Relaxed crystal structures

Zr3Ir5Be2 (P4/mbm), relaxed in r2SCAN:
{"group": "P4/mbm", "cell": {"a": 9.427, "c": 3.367}, "sites": [["Zr", "2a", 0, 0, 0], ["Zr", "4g", 0.1749, 0.6749, 0], ["Ir", "2c", 0, 0.5, 0.5], ["Ir", "8j", 0.072, 0.2171, 0.5], ["Be", "4g", 0.3802, 0.8802, 0]]}

CaZr2Ir2 (P4/mbm), relaxed in r2SCAN:
{"group": "P4/mbm", "cell": {"a": 8.006, "c": 3.159}, "sites": [["Ca", "2a", 0, 0, 0], ["Zr", "4h", 0.1499, 0.6499, 0.5], ["Ir", "4g", 0.3586, 0.8586, 0]]}

ZrIrZn (Pnma), relaxed in r2SCAN:
{"group": "Pnma", "cell": {"a": 6.416, "b": 4.009, "c": 7.96}, "sites": [["Zr", "4c", 0.0479, 0.25, 0.6734], ["Zn", "4c", 0.1292, 0.25, 0.0524], ["Ir", "4c", 0.2348, 0.25, 0.3669]]}
